Relaxed structures: R-3m Sr2NBr(10-14) on P-3m1 CaMg2As2(0001)

2 cells of Sr2NBr(10-14) on 4 of CaMg2As2(0001), with [1-210] along [1-100]; the film is strained by +1.1% and −4.3% in the plane and +0.9% along its normal. The learned potential PET-MAD placed the film on the substrate, for up to three pairs of terminations. DFT then relaxed up to 6 Å on each side of the interface, with the rest of the substrate held and the rest of the film rigid, and the same atoms of each slab alone.

The interface (24 As, 14 Br, 12 Ca, 24 Mg, 14 N and 28 Sr atoms), relaxed in r2SCAN+rVV10:
116
Lattice="0 7.5092 0 -8.6709 0 0 0 0 53.76" pbc="T T F"
Mg -6.506 1.256 7.232
Mg -2.171 1.256 7.232
Mg -4.338 5.011 7.232
Mg -0.003 5.011 7.232
As -4.337 2.506 7.851
As -0.002 2.506 7.851
As -6.505 6.261 7.851
As -2.17 6.261 7.851
Ca -8.667 0.004 9.685
Ca -4.332 0.004 9.685
Ca -6.5 3.759 9.685
Ca -2.164 3.759 9.685
As -6.503 1.251 11.433
As -2.167 1.251 11.433
As -4.335 5.006 11.433
As 0 5.006 11.433
Mg -4.335 2.503 12.251
Mg 0 2.503 12.251
Mg -6.503 6.258 12.251
Mg -2.168 6.258 12.251
Mg -6.503 1.252 14.154
Mg -2.168 1.252 14.154
Mg -4.335 5.006 14.154
Mg 0 5.006 14.154
As -4.335 2.503 14.972
As 0 2.503 14.972
As -6.503 6.258 14.972
As -2.168 6.258 14.972
Ca -4.335 0 16.752
Ca 0 0 16.752
Ca -6.503 3.755 16.752
Ca -2.168 3.755 16.752
As -6.503 1.252 18.532
As -2.168 1.252 18.532
As -4.335 5.006 18.532
As 0 5.006 18.532
Mg -4.335 2.503 19.351
Mg 0 2.503 19.351
Mg -6.503 6.258 19.351
Mg -2.168 6.258 19.351
Mg -6.503 1.252 21.253
Mg -2.168 1.252 21.253
Mg -4.335 5.006 21.253
Mg 0 5.006 21.253
As -2.181 6.255 22.042
As -8.668 2.485 22.087
As -4.325 2.51 22.059
As -6.504 6.268 22.085
Ca -4.279 0.048 23.752
Ca -6.446 3.741 23.836
Ca -0.156 7.433 23.845
Ca -2.179 3.791 23.902
As -0.062 4.947 25.501
As -4.393 5.093 25.63
As -2.044 1.337 25.764
As -6.114 1.265 25.874
Mg -6.693 6.261 26.062
Mg -8.386 2.519 26.261
Mg -4.033 2.819 26.802
Mg -3.848 7.227 26.913
Sr -1.958 4.981 28.199
Sr -1.929 1.233 28.882
N -3.721 3.04 28.88
N -3.657 6.915 28.934
Br -8.074 3.101 28.984
Br -8.007 6.787 28.97
Sr -5.378 4.957 29.078
Sr -5.544 1.213 29.228
Sr -3.779 3.107 31.556
Sr -3.771 6.82 31.567
Br -1.198 4.957 31.744
N -5.52 1.211 31.824
N -5.5 4.957 31.78
Br -1.186 1.205 31.888
Sr -7.26 3.095 32.075
Sr -7.258 6.823 32.053
Sr -5.605 1.21 34.465
Sr -5.605 4.965 34.465
N -7.338 3.078 34.717
Br -3.008 3.079 34.714
N -7.338 6.833 34.717
Br -3.008 6.834 34.714
Sr -0.404 1.189 34.957
Sr -0.404 4.943 34.957
Sr -7.419 3.087 37.376
Sr -7.419 6.842 37.376
Br -4.822 1.202 37.625
N -0.481 1.201 37.629
Br -4.822 4.957 37.625
N -0.481 4.955 37.629
Sr -2.218 3.066 37.868
Sr -2.218 6.821 37.868
Sr -0.562 1.21 40.288
Sr -0.562 4.965 40.288
Br -6.636 3.079 40.537
N -2.296 3.078 40.541
Br -6.636 6.834 40.537
N -2.296 6.833 40.541
Sr -4.032 1.189 40.78
Sr -4.032 4.943 40.78
Sr -2.412 3.073 43.239
Sr -2.412 6.828 43.239
Br -8.516 1.198 43.441
N -4.131 1.197 43.436
Br -8.516 4.952 43.441
N -4.131 4.952 43.436
Sr -5.896 3.073 43.609
Sr -5.896 6.828 43.609
Sr -4.33 1.198 46.093
N -6.106 3.074 46.1
Sr -4.33 4.953 46.093
N -6.106 6.829 46.1
Sr -7.675 1.2 46.51
Br -1.72 3.077 46.542
Sr -7.675 4.954 46.51
Br -1.72 6.831 46.542

The strained slab of R-3m Sr2NBr(10-14) alone (14 Br, 14 N and 28 Sr atoms), relaxed in r2SCAN+rVV10:
56
Lattice="0 7.5092 0 -8.6709 0 0 0 0 32" pbc="T T F"
Sr -1.975 1.208 7.144
Br -7.944 3.085 7.056
Sr -1.976 4.963 7.143
Br -7.944 6.84 7.056
Sr -5.328 1.208 7.548
Sr -5.328 4.962 7.549
N -3.558 3.085 7.55
N -3.558 6.84 7.55
Sr -3.761 3.086 10.032
Sr -3.761 6.84 10.032
N -5.534 1.208 10.182
Br -1.146 1.208 10.17
N -5.534 4.963 10.182
Br -1.146 4.963 10.17
Sr -7.25 3.085 10.387
Sr -7.25 6.84 10.387
Sr -5.622 1.213 12.843
Sr -5.622 4.968 12.843
N -7.356 3.081 13.095
Br -3.025 3.082 13.092
N -7.356 6.836 13.095
Br -3.025 6.837 13.092
Sr -0.421 1.192 13.335
Sr -0.421 4.946 13.335
Sr -7.436 3.09 15.754
Sr -7.436 6.845 15.754
Br -4.839 1.205 16.003
N -0.499 1.204 16.007
Br -4.839 4.96 16.003
N -0.499 4.958 16.007
Sr -2.235 3.069 16.247
Sr -2.235 6.824 16.247
Sr -0.58 1.213 18.666
Sr -0.58 4.968 18.666
Br -6.653 3.082 18.915
N -2.313 3.081 18.919
Br -6.653 6.837 18.915
N -2.313 6.836 18.919
Sr -4.049 1.192 19.158
Sr -4.049 4.946 19.158
Sr -2.429 3.076 21.617
Sr -2.429 6.831 21.617
Br -8.534 1.2 21.819
N -4.149 1.2 21.814
Br -8.534 4.955 21.819
N -4.149 4.954 21.814
Sr -5.914 3.076 21.987
Sr -5.914 6.831 21.987
Sr -4.347 1.201 24.471
N -6.123 3.077 24.478
Sr -4.347 4.955 24.471
N -6.123 6.832 24.478
Sr -7.692 1.202 24.888
Br -1.737 3.079 24.92
Sr -7.692 4.957 24.888
Br -1.737 6.834 24.92
